Relaxed structures: IrGe on GaP(110)

The contact is strained to fit the semiconductor's face, in one or more orientations, and the learned potential PET-MAD chose the terminations. DFT then relaxed each cell, with the semiconductor's middle held.

A periodic cell with two interfaces (Ga25Ge17Ir20P26), relaxed in r2SCAN:
88
Lattice="0 5.45 0 -7.7075 0 0 0.6249 -2.6897 38.5631" pbc="T T T"
Ga -5.781 2.725 0
Ga -1.927 2.725 0
P -3.854 4.088 0
P 0 4.088 0
Ga -3.854 0 1.927
Ga 0 0 1.927
P -5.781 1.363 1.927
P -1.927 1.363 1.927
Ga -5.781 2.725 3.854
Ga -1.927 2.725 3.854
P -3.854 4.088 3.854
P 0 4.088 3.854
Ga -3.874 0.011 5.772
Ga 0.014 0.011 5.768
P -5.783 1.389 5.817
P -1.93 1.358 5.792
Ga -1.932 2.773 7.694
P -3.87 4.084 7.684
P 0.007 4.085 7.676
Ga -5.785 2.701 7.817
Ga -3.804 0.062 9.523
Ga -0.082 0.059 9.523
P -1.942 1.516 9.662
P -5.793 1.294 9.775
P -0.781 4.44 11.531
P -3.12 4.564 11.599
Ga -1.98 1.989 12.101
Ga -5.769 1.7 12.184
Ir -0.186 0.526 13.123
Ir -4.007 3.211 13.188
Ir 0.129 3.224 13.245
Ir -3.63 0.467 13.374
Ge -5.811 -0.609 14.018
Ge -1.862 4.341 14.347
Ge 0.162 1.63 15.359
Ge -3.568 2.099 15.401
Ir -5.751 3.205 15.969
Ir -5.333 0.471 16.226
Ir -1.91 0.495 16.247
Ir -1.536 3.224 16.502
Ge -3.704 -1.123 17.219
Ge 0.276 -0.58 17.204
Ge -5.482 2.104 18.258
Ge -1.593 1.554 18.464
Ir 0.141 3.192 19.148
Ir -3.769 0.55 19.183
Ir -3.281 3.277 19.404
Ir -7.194 0.466 19.455
Ge -5.46 -1.189 20.166
Ge -1.587 -0.613 20.332
Ge -3.412 1.623 21.367
Ge -7.36 2.159 21.399
Ir -5.555 0.518 22.087
Ir -1.775 3.199 22.348
Ir -5.214 3.244 22.413
Ir -1.345 0.482 22.608
Ge -3.521 -0.609 23.214
Ge -7.263 -1.059 23.252
Ge -5.216 1.568 24.275
Ge -1.262 2.147 24.537
Ir -3.436 3.18 25.237
Ir -7.271 0.526 25.395
Ir -3.004 0.485 25.428
Ir -6.885 3.259 25.465
Ge -1.295 -1.059 26.369
Ga -5.099 -0.715 26.442
P -3.94 1.824 27.003
P -6.291 1.727 27.07
P -1.284 -1.435 28.782
P -5.132 -1.168 28.903
Ga -6.975 2.81 29.057
Ga -3.291 2.813 29.056
Ga -1.294 0.018 30.739
Ga -5.146 0.075 30.877
P -7.083 1.39 30.898
P -3.211 1.39 30.89
P -1.296 -1.301 32.739
P -5.15 -1.337 32.776
Ga -7.096 2.771 32.802
Ga -3.204 2.77 32.798
Ga -5.156 0.035 34.709
Ga -1.302 0.035 34.709
P -7.083 1.398 34.709
P -3.229 1.398 34.709
P -5.156 -1.327 36.636
P -1.302 -1.327 36.636
Ga -7.083 2.76 36.636
Ga -3.229 2.76 36.636

A periodic cell with two interfaces (Ga75Ge48Ir46P75), relaxed in r2SCAN:
244
Lattice="0 5.45 0 -19.2687 0 0 -3.5632 0.0765 43.3072" pbc="T T T"
Ga -17.342 2.725 0
Ga -13.488 2.725 0
Ga -9.634 2.725 0
Ga -5.781 2.725 0
Ga -1.927 2.725 0
P -15.415 4.088 0
P -11.561 4.088 0
P -7.708 4.088 0
P -3.854 4.088 0
P 0 4.088 0
P -17.342 1.363 1.927
P -13.488 1.363 1.927
P -9.634 1.363 1.927
P -5.781 1.363 1.927
P -1.927 1.363 1.927
Ga -19.269 5.45 1.927
Ga -15.415 5.45 1.927
Ga -11.561 5.45 1.927
Ga -7.708 5.45 1.927
Ga -3.854 5.45 1.927
Ga -17.342 2.725 3.854
Ga -13.488 2.725 3.854
Ga -9.634 2.725 3.854
Ga -5.781 2.725 3.854
Ga -1.927 2.725 3.854
P -19.269 4.088 3.854
P -15.415 4.088 3.854
P -11.561 4.088 3.854
P -7.708 4.088 3.854
P -3.854 4.088 3.854
Ga -11.566 0.016 5.747
P -17.353 1.369 5.82
P -13.505 1.358 5.774
P -9.625 1.357 5.768
P -5.766 1.357 5.775
P -1.915 1.357 5.797
Ga -19.263 5.426 5.814
Ga -15.439 5.446 5.784
Ga -3.839 5.441 5.79
Ga -7.693 5.455 5.765
P -11.557 4.07 7.624
Ga -13.512 2.744 7.682
Ga -9.606 2.749 7.666
Ga -5.764 2.711 7.703
P -15.444 4.087 7.715
P -7.681 4.091 7.681
P -3.842 4.066 7.717
Ga -17.352 2.689 7.806
Ga -1.919 2.693 7.752
P -19.266 4.071 7.773
Ga -11.539 0.064 9.449
P -13.486 1.337 9.571
P -5.765 1.346 9.632
P -9.613 1.37 9.571
Ga -15.418 5.436 9.649
Ga -7.693 5.457 9.597
P -1.941 1.308 9.679
Ga -19.275 5.411 9.735
Ga -3.863 5.391 9.667
P -17.351 1.343 9.8
P -11.495 4.197 11.322
Ga -13.318 2.749 11.42
Ga -9.666 2.739 11.469
P -15.339 4.004 11.513
P -7.746 4.041 11.482
Ga -1.91 2.65 11.612
Ga -5.829 2.671 11.583
P -3.863 4.026 11.605
P -19.305 4.074 11.682
Ga -17.322 2.76 11.755
P -5.966 1.146 13.412
Ga -12.261 5.031 13.356
P -12.311 1.911 13.493
Ga -3.858 5.472 13.472
Ga -14.736 4.89 13.588
Ga -7.846 5.033 13.589
P -2.036 1.538 13.713
P -10.057 2.139 13.748
Ga -19.894 4.853 13.899
P -17.066 2.199 14.133
Ir -9.242 0.698 15.318
Ir -2.126 3.335 15.321
Ir -8.858 3.405 15.296
Ir -15.834 0.701 15.369
Ge -19.219 2.09 15.365
Ge -17.83 4.7 15.368
Ge -6.869 1.841 15.462
Ge -13.528 1.896 15.534
Ir -15.52 3.415 15.478
Ge -11.148 4.55 15.457
Ge -4.328 4.475 15.749
Ge -3.556 2.274 17.116
Ge -1.505 5.002 17.148
Ge -7.84 5.075 17.136
Ir -12.011 0.704 17.196
Ir -5.437 0.685 17.186
Ge -10.165 2.33 17.194
Ir -12.508 3.425 17.21
Ir -6.034 3.413 17.157
Ge -14.368 5.062 17.165
Ir -18.471 0.706 17.297
Ge -16.59 2.305 17.407
Ir -18.886 3.426 17.399
Ir -2.837 0.649 18.907
Ir -9.242 0.678 18.916
Ir -8.748 3.404 18.89
Ir -15.613 0.689 19.036
Ge -6.907 1.766 18.965
Ir -15.122 3.425 19.036
Ir -2.333 3.386 19.036
Ge -4.651 4.408 18.978
Ge -11.089 4.488 18.985
Ge -19.813 1.721 19.094
Ge -13.308 1.74 19.05
Ge -17.441 4.507 19.059
Ir -5.548 0.679 20.701
Ir -18.869 3.437 20.748
Ge -7.921 5.048 20.737
Ir -18.359 0.706 20.804
Ir -11.909 0.7 20.802
Ge -3.714 2.317 20.768
Ge -16.513 2.354 20.826
Ge -10.058 2.361 20.751
Ir -12.417 3.422 20.775
Ir -6.064 3.409 20.753
Ge -20.727 5.093 20.751
Ge -14.254 5.072 20.832
Ge -6.904 1.727 22.514
Ir -2.307 3.409 22.497
Ge -4.664 4.491 22.499
Ir -15.638 0.662 22.61
Ir -9.251 0.66 22.55
Ir -2.815 0.682 22.555
Ge -13.276 1.725 22.612
Ge -19.712 1.794 22.571
Ir -15.117 3.384 22.586
Ir -8.746 3.389 22.59
Ge -17.492 4.45 22.565
Ge -11.1 4.453 22.602
Ge -20.649 5.084 24.25
Ir -18.326 0.695 24.331
Ir -5.508 0.705 24.313
Ge -10.116 2.294 24.332
Ge -16.532 2.38 24.342
Ge -3.711 2.393 24.258
Ir -6.045 3.415 24.275
Ge -7.832 5.106 24.309
Ir -11.962 0.658 24.442
Ir -18.838 3.436 24.392
Ir -12.437 3.392 24.429
Ge -14.31 5.014 24.39
Ir -2.756 0.735 26.002
Ge -19.738 1.741 26.043
Ir -2.297 3.45 25.969
Ge -4.582 4.508 25.987
Ir -9.181 0.648 26.129
Ge -6.793 1.811 26.123
Ir -8.681 3.375 26.082
Ir -15.743 0.706 26.18
Ge -13.371 1.735 26.181
Ir -15.206 3.389 26.191
Ge -11.011 4.43 26.159
Ge -17.604 4.608 26.261
Ge -16.963 2.283 27.686
Ge -7.663 4.932 27.737
Ir -19.173 3.44 27.751
Ge -14.276 4.921 27.849
Ir -11.867 0.646 27.905
Ge -3.345 2.243 27.925
Ge -9.973 2.256 27.883
Ir -5.418 0.763 27.976
Ir -12.383 3.348 28.037
Ir -5.722 3.475 27.974
Ge -21.132 4.96 27.991
P -20.495 2.012 29.228
Ga -3.953 4.733 29.358
Ga -18.793 5.218 29.508
P -13.082 1.75 29.591
P -6.381 2.048 29.617
Ga -11.02 4.641 29.673
P -17.011 1.373 29.854
P -8.61 1.977 29.888
Ga -15.012 0.247 29.988
Ga -8.562 5.104 29.98
Ga -20.868 2.805 31.486
P -3.628 4.104 31.614
Ga -17.071 2.85 31.703
P -15.03 4.115 31.734
P -18.985 4.23 31.678
Ga -13.089 2.704 31.78
Ga -5.622 2.858 31.758
P -11.234 4.084 31.926
P -7.46 4.334 31.919
Ga -9.244 2.844 32.025
Ga -3.567 0.085 33.543
P -20.911 1.463 33.494
Ga -18.98 0.109 33.608
P -17.033 1.447 33.627
P -13.214 1.383 33.71
P -5.486 1.475 33.665
Ga -15.134 5.471 33.671
Ga -11.273 0.079 33.767
Ga -7.396 0.15 33.836
P -9.347 1.415 33.829
Ga -20.909 2.798 35.486
P -18.984 4.173 35.542
P -3.54 4.207 35.53
Ga -17.065 2.789 35.574
Ga -13.216 2.79 35.612
Ga -5.441 2.826 35.599
P -15.141 4.149 35.615
Ga -9.345 2.833 35.688
P -11.287 4.151 35.66
P -7.391 4.154 35.669
Ga -15.142 0.076 37.529
Ga -3.536 0.077 37.504
P -17.068 1.438 37.516
P -13.212 1.435 37.538
P -5.462 1.447 37.521
P -20.898 1.466 37.476
Ga -18.993 5.514 37.5
Ga -11.284 0.088 37.553
Ga -7.392 0.093 37.555
P -9.34 1.425 37.562
Ga -20.905 2.802 39.453
Ga -17.051 2.802 39.453
Ga -13.197 2.802 39.453
Ga -9.344 2.802 39.453
Ga -5.49 2.802 39.453
P -18.978 4.164 39.453
P -15.124 4.164 39.453
P -11.271 4.164 39.453
P -7.417 4.164 39.453
P -3.563 4.164 39.453
Ga -18.978 0.077 41.38
Ga -15.124 0.077 41.38
Ga -11.271 0.077 41.38
Ga -7.417 0.077 41.38
Ga -3.563 0.077 41.38
P -20.905 1.439 41.38
P -17.051 1.439 41.38
P -13.197 1.439 41.38
P -9.344 1.439 41.38
P -5.49 1.439 41.38

A periodic cell with two interfaces (Ga64Ge40Ir49P65), relaxed in r2SCAN:
218
Lattice="3.8537 5.45 0 -11.5612 10.9 0 -0.9611 1.2351 38.2152" pbc="T T T"
Ga -1.927 2.725 0
Ga 1.927 2.725 0
P -3.854 4.088 0
P 0 4.088 0
Ga -5.781 8.175 0
Ga -1.927 8.175 0
P -7.708 9.537 0
P -3.854 9.537 0
Ga -5.781 13.625 0
P -7.707 14.988 0
Ga -3.854 5.45 1.927
Ga 0 5.45 1.927
P -5.781 6.812 1.927
P -1.927 6.812 1.927
P 1.927 6.813 1.927
Ga -7.707 10.9 1.927
Ga -3.854 10.9 1.927
P -9.634 12.262 1.927
P -5.781 12.262 1.927
Ga -7.707 16.35 1.927
Ga -1.927 2.725 3.854
P -3.854 4.088 3.854
P 0 4.088 3.854
Ga -5.781 8.175 3.854
Ga -1.927 8.175 3.854
P -7.708 9.537 3.854
P -3.854 9.537 3.854
Ga -9.634 13.625 3.854
Ga -5.781 13.625 3.854
P -7.707 14.988 3.854
Ga -11.527 10.976 5.712
P -5.761 12.259 5.74
Ga -3.885 5.412 5.801
Ga 0.001 5.438 5.833
P -5.798 6.793 5.807
P -1.947 6.763 5.775
P 1.929 6.822 5.773
Ga -7.694 10.918 5.783
Ga -3.852 10.863 5.784
P -9.595 12.332 5.809
Ga -5.784 13.726 7.562
P -7.644 15.146 7.642
Ga -1.901 2.717 7.709
P -3.897 3.973 7.689
Ga -1.956 8.051 7.736
P -3.872 9.429 7.665
P -7.684 9.541 7.713
Ga -9.563 13.781 7.713
Ga -5.812 8.093 7.792
P 0.011 4.144 7.853
P -5.759 12.261 9.344
Ga -11.396 11.231 9.438
Ga -3.921 10.848 9.509
Ga -3.993 5.226 9.644
Ga -7.678 10.963 9.585
P -2.028 6.63 9.666
P -5.868 6.707 9.74
P 1.983 6.875 9.697
P -9.449 12.524 9.673
Ga -0.223 5.118 10.092
P -1.599 3.2 11.013
P -4.315 9.4 11.335
Ga -6.258 13.388 11.254
P -7.306 15.453 11.347
Ga -3.039 7.455 11.56
P -0.526 9.659 11.851
P -7.518 10.42 11.936
Ga -9.276 13.415 11.99
Ga -5.945 7.2 12.17
Ga 1.146 6.118 12.341
Ir 0.098 3.797 12.485
Ir -2.612 10.024 12.752
Ir -9.653 10.965 12.833
Ir -8.29 8.341 12.883
Ir -2.804 3.036 12.998
Ir -5.755 9.542 13.15
Ir -8.615 15.586 13.228
Ir -3.962 5.925 13.336
Ir -7.236 12.32 13.277
Ge 0.079 1.617 13.894
Ge -1.631 5.081 13.929
Ge -4.578 11.583 14.019
Ge -3.167 8.137 14.151
Ge -6.31 14.528 14.249
Ge 1.187 4.147 14.966
Ge -0.093 7.551 14.999
Ge -1.817 10.72 15.134
Ge -7.164 8.604 15.167
Ge -8.785 11.779 15.182
Ir 2.202 6.406 15.65
Ir -3.222 4.37 15.74
Ir -4.816 7.579 15.799
Ir -6.298 10.858 15.78
Ir -8.003 14.114 15.861
Ir -0.559 5.445 16.132
Ir -1.996 8.537 16.25
Ir -3.619 11.916 16.308
Ir -10.617 12.995 16.273
Ir -9.055 9.691 16.398
Ge -1.52 3.051 17.015
Ge -3.079 6.367 17.14
Ge -4.643 9.627 17.133
Ge -6.258 12.872 17.165
Ge -7.717 16.182 17.151
Ge 1.038 6.034 18.008
Ge -5.867 7.13 18.112
Ge -0.404 9.331 18.054
Ge -7.378 10.418 18.13
Ge -9.014 13.697 18.116
Ir 0.102 3.724 18.815
Ir -1.404 7.058 18.814
Ir -8.404 8.123 18.811
Ir -2.919 10.247 18.77
Ir -9.975 11.446 18.9
Ir -2.561 2.626 19.361
Ir -4.082 5.947 19.416
Ir -8.814 15.776 19.423
Ir -5.653 9.164 19.452
Ir -7.278 12.491 19.454
Ge -1.615 4.965 20.086
Ge -3.162 8.233 20.146
Ge -4.697 11.473 20.052
Ge -6.301 14.784 20.124
Ge -0.192 1.69 20.162
Ge 1.187 4.104 21.149
Ge -0.373 7.457 21.087
Ge -7.413 8.547 21.06
Ge -1.935 10.761 21.053
Ge -8.966 11.897 21.186
Ir -3.26 4.31 21.875
Ir -6.304 10.761 21.867
Ir -7.916 14.128 21.93
Ir 2.162 6.458 22.018
Ir -4.695 7.475 22.032
Ir -0.468 5.386 22.45
Ir -9.117 9.789 22.433
Ir -3.666 11.951 22.4
Ir -2.087 8.765 22.456
Ir -10.553 13.129 22.873
Ge -1.474 3.172 23.014
Ge -2.723 6.395 23.005
Ge -6.065 12.891 23.02
Ge -4.424 9.668 23.078
Ge -7.582 16.203 23.198
Ge -7.393 10.298 24.024
Ge -6.114 7.392 24.131
Ge -0.394 9.291 24.161
Ge 1.065 6.18 24.3
Ge -8.565 13.801 24.358
Ir -1.258 6.974 24.869
Ir -0.277 4.075 25.027
Ir -4.203 6.319 25.022
Ir -8.366 8.137 24.964
Ir -9.603 11.373 25.091
Ir -2.911 10.553 25.183
P -11.337 12.801 25.222
Ir -5.441 9.447 25.363
Ir -6.819 12.187 25.421
Ir -8.5 16.194 25.632
Ga -3.061 8.277 26.176
P -4.656 11.612 26.262
Ga -6.566 14.66 26.349
Ir -3.255 4 26.436
P -1.457 5.368 26.511
P -5.085 5.266 26.812
Ga 1.414 4.044 26.902
P -8.283 11.205 26.944
Ga -7.308 9.121 26.989
Ga 2.832 6.489 28.074
P 0.945 8.037 28.276
Ga -0.954 6.611 28.539
P -2.92 7.925 28.546
Ga -4.82 12.148 28.614
P -10.664 13.487 28.612
P -6.617 13.705 28.598
Ga -4.839 6.603 28.747
Ga -8.597 12.435 28.845
P -6.726 7.984 28.866
Ga -2.853 3.832 30.361
P -8.696 16.299 30.359
Ga 0.974 3.983 30.53
P -0.976 5.282 30.491
Ga -2.904 9.343 30.461
P -4.805 10.751 30.503
Ga -6.726 15.016 30.527
P -4.799 5.191 30.57
Ga -6.753 9.471 30.645
P -8.628 10.882 30.606
Ga -0.973 1.218 32.379
Ga -4.8 6.644 32.434
Ga -0.97 6.665 32.413
P -2.899 8.028 32.424
P 0.963 8.034 32.394
Ga -4.813 12.146 32.428
P -10.603 13.509 32.443
P -6.717 13.557 32.415
P -6.725 8.026 32.48
Ga -8.649 12.208 32.509
Ga -2.888 3.96 34.361
Ga 0.966 3.96 34.361
P -4.815 5.323 34.361
P -0.961 5.323 34.361
Ga -6.742 9.41 34.361
Ga -2.888 9.41 34.361
P -8.669 10.773 34.361
P -4.815 10.773 34.361
Ga -6.742 14.86 34.361
P -8.669 16.223 34.361
Ga -0.961 1.235 36.288
Ga -4.815 6.685 36.288
Ga -0.961 6.685 36.288
P -6.742 8.048 36.288
P -2.888 8.048 36.288
P 0.966 8.048 36.288
Ga -8.669 12.135 36.288
Ga -4.815 12.135 36.288
P -10.595 13.498 36.288
P -6.742 13.498 36.288
